Relaxed structures: P4/nmm PrSF(001) on I4/mmm Ca2ZnN2(001)

4 cells of PrSF(001) on 5 of Ca2ZnN2(001), with [010] along [2-10]; the film is strained by +0.3% and +0.3% in the plane and −0.2% along its normal. The learned potential PET-MAD placed the film on the substrate, for up to three pairs of terminations. DFT then relaxed up to 6 Å on each side of the interface, with the rest of the substrate held and the rest of the film rigid, and the same atoms of each slab alone.

The interface (40 Ca, 24 F, 40 N, 24 Pr, 24 S and 20 Zn atoms), relaxed in r2SCAN+rVV10:
172
Lattice="3.5633 7.1265 0 -7.1265 3.5633 0 0 0 60.48" pbc="T T F"
Ca 0.001 0.002 7.767
Ca -3.562 3.565 7.767
Ca 0.001 3.565 7.767
Ca -3.562 7.128 7.767
Ca 0.001 7.128 7.767
N -1.784 1.784 8.009
N -5.347 5.347 8.009
N -1.784 5.347 8.009
N 1.78 5.347 8.009
N -1.784 8.911 8.009
Zn -1.78 1.784 9.836
Zn -5.344 5.347 9.836
Zn -1.78 5.347 9.836
Zn 1.783 5.347 9.836
Zn -1.78 8.91 9.836
N -1.779 1.78 11.655
N -5.343 5.343 11.655
N -1.779 5.343 11.655
N 1.784 5.343 11.655
N -1.779 8.906 11.655
Ca 0 -0.001 11.858
Ca -3.563 3.562 11.858
Ca 0 3.562 11.858
Ca -3.563 7.126 11.858
Ca 0 7.126 11.858
Ca -1.782 1.782 14.025
Ca -5.345 5.345 14.025
Ca -1.782 5.345 14.025
Ca 1.782 5.345 14.025
Ca -1.782 8.908 14.025
N 0 0 14.237
N -3.563 3.563 14.237
N 0 3.563 14.237
N -3.563 7.127 14.237
N 0 7.127 14.237
Zn 0 0 16.064
Zn -3.563 3.563 16.064
Zn 0 3.563 16.064
Zn -3.563 7.127 16.064
Zn 0 7.127 16.064
N 0 0 17.89
N -3.563 3.563 17.89
N 0 3.563 17.89
N -3.563 7.127 17.89
N 0 7.127 17.89
Ca -1.782 1.782 18.103
Ca -5.345 5.345 18.103
Ca -1.782 5.345 18.103
Ca 1.782 5.345 18.103
Ca -1.782 8.908 18.103
Ca 0 0 20.29
Ca -3.563 3.563 20.29
Ca 0 3.563 20.29
Ca -3.563 7.127 20.29
Ca 0 7.127 20.29
N -1.782 1.782 20.502
N -5.345 5.345 20.502
N -1.782 5.345 20.502
N 1.782 5.345 20.502
N -1.782 8.908 20.502
Zn -1.782 1.782 22.329
Zn -5.345 5.345 22.329
Zn -1.782 5.345 22.329
Zn 1.782 5.345 22.329
Zn -1.782 8.908 22.329
N -1.782 1.782 24.155
N -5.345 5.345 24.155
N -1.782 5.345 24.155
N 1.782 5.345 24.155
N -1.782 8.908 24.155
Ca 0 0 24.367
Ca -3.563 3.563 24.367
Ca 0 3.563 24.367
Ca -3.563 7.127 24.367
Ca 0 7.127 24.367
Ca -5.345 5.343 26.546
Ca -1.78 1.775 26.555
Ca -1.784 5.348 26.555
Ca 1.777 5.341 26.555
Ca -1.777 8.909 26.555
N -3.559 3.561 26.733
N -0.004 3.563 26.733
N -3.562 7.13 26.733
N -3.565 10.684 26.733
N 0 7.125 26.809
Zn -3.523 3.561 28.557
Zn -0.04 3.553 28.557
Zn 0 7.12 28.645
Zn -3.567 7.161 28.557
Zn -3.559 10.644 28.557
N -0.019 3.52 30.363
N -3.544 3.581 30.364
N -3.593 7.133 30.364
N -3.533 10.658 30.363
N 0 7.114 30.478
Ca -5.344 5.333 30.585
Ca -1.722 1.712 30.739
Ca 1.725 5.273 30.739
Ca -1.841 5.389 30.739
Ca -1.724 8.956 30.739
S -0.909 0.944 33.601
S -4.531 2.637 33.602
S 0.961 4.449 33.6
S -2.661 6.141 33.601
Pr -1.785 3.543 34.637
Pr -0.003 7.106 34.551
Pr -3.567 8.887 34.637
Pr -5.348 5.324 34.671
F -2.698 1.763 36.124
F 0.004 2.671 36.14
F -6.258 3.549 36.14
F -3.574 4.414 36.14
F -0.871 5.322 36.125
F 1.781 6.238 36.125
F -4.438 7.098 36.14
F -1.787 7.974 36.124
Pr -0.903 0.873 37.79
Pr -4.46 2.642 37.79
Pr 0.891 4.443 37.79
Pr -2.665 6.211 37.79
S -1.784 3.542 38.579
S -5.348 5.324 38.579
S -0.003 7.106 38.579
S -3.566 8.887 38.579
S -0.894 0.869 40.656
S -4.458 2.65 40.656
S 0.887 4.432 40.656
S -2.676 6.214 40.656
Pr -1.786 3.541 41.496
Pr -5.349 5.322 41.496
Pr -0.004 7.104 41.496
Pr -3.567 8.886 41.496
F -2.676 1.759 43.075
F -0.003 2.653 43.076
F -6.239 3.54 43.075
F -3.567 4.434 43.076
F -0.894 5.322 43.075
F 1.778 6.216 43.076
F -4.457 7.104 43.075
F -1.785 7.998 43.076
Pr -0.894 0.871 44.653
Pr -4.457 2.652 44.653
Pr 0.888 4.434 44.653
Pr -2.675 6.215 44.653
S -1.784 3.542 45.492
S -5.348 5.324 45.492
S -0.003 7.106 45.492
S -3.566 8.887 45.492
S -0.894 0.869 47.569
S -4.458 2.65 47.569
S 0.887 4.432 47.569
S -2.676 6.214 47.569
Pr -1.788 3.539 48.429
Pr -5.351 5.321 48.429
Pr -0.006 7.102 48.429
Pr -3.569 8.884 48.429
F -2.672 1.756 50.054
F 0.002 2.647 50.053
F -6.236 3.537 50.054
F -3.562 4.428 50.053
F -0.891 5.319 50.054
F 1.783 6.21 50.053
F -4.454 7.1 50.054
F -1.78 7.992 50.053
Pr -0.89 0.861 51.692
Pr -4.453 2.643 51.692
Pr 0.892 4.425 51.692
Pr -2.672 6.206 51.692
S -1.78 3.538 52.616
S -5.344 5.32 52.616
S 0.001 7.101 52.616
S -3.562 8.883 52.616

The strained slab of P4/nmm PrSF(001) alone (24 F, 24 Pr and 24 S atoms), relaxed in r2SCAN+rVV10:
72
Lattice="3.5633 7.1265 0 -7.1265 3.5633 0 0 0 33.6" pbc="T T F"
S -0.894 0.87 7.375
S -4.457 2.651 7.375
S 0.887 4.433 7.375
S -2.676 6.215 7.375
Pr -1.785 3.542 8.302
Pr -5.348 5.324 8.302
Pr -0.003 7.105 8.302
Pr -3.567 8.887 8.302
F -2.676 1.76 9.886
F -0.004 2.651 9.886
F -6.239 3.542 9.886
F -3.567 4.432 9.886
F -0.894 5.324 9.886
F 1.778 6.214 9.886
F -4.458 7.105 9.886
F -1.785 7.995 9.886
Pr -0.895 0.869 11.46
Pr -4.458 2.651 11.46
Pr 0.887 4.432 11.46
Pr -2.676 6.214 11.46
S -1.786 3.541 12.305
S -5.349 5.323 12.305
S -0.004 7.105 12.305
S -3.567 8.886 12.305
S -0.896 0.868 14.382
S -4.459 2.649 14.382
S 0.886 4.431 14.382
S -2.677 6.213 14.382
Pr -1.787 3.54 15.222
Pr -5.351 5.322 15.222
Pr -0.006 7.103 15.222
Pr -3.569 8.885 15.222
F -2.677 1.758 16.8
F -0.005 2.652 16.801
F -6.24 3.539 16.8
F -3.568 4.434 16.801
F -0.896 5.321 16.8
F 1.777 6.215 16.801
F -4.459 7.103 16.8
F -1.786 7.997 16.801
Pr -0.895 0.87 18.379
Pr -4.458 2.651 18.379
Pr 0.887 4.433 18.379
Pr -2.677 6.214 18.379
S -1.786 3.541 19.218
S -5.349 5.323 19.218
S -0.004 7.105 19.218
S -3.567 8.886 19.218
S -0.896 0.868 21.295
S -4.459 2.649 21.295
S 0.886 4.431 21.295
S -2.677 6.213 21.295
Pr -1.789 3.538 22.154
Pr -5.352 5.32 22.154
Pr -0.007 7.101 22.154
Pr -3.571 8.883 22.154
F -2.674 1.754 23.78
F 0 2.646 23.779
F -6.237 3.536 23.78
F -3.563 4.427 23.779
F -0.892 5.318 23.78
F 1.782 6.209 23.779
F -4.455 7.099 23.78
F -1.781 7.991 23.779
Pr -0.891 0.86 25.418
Pr -4.455 2.642 25.418
Pr 0.89 4.423 25.418
Pr -2.673 6.205 25.418
S -1.782 3.537 26.341
S -5.345 5.319 26.341
S 0 7.101 26.341
S -3.563 8.882 26.341
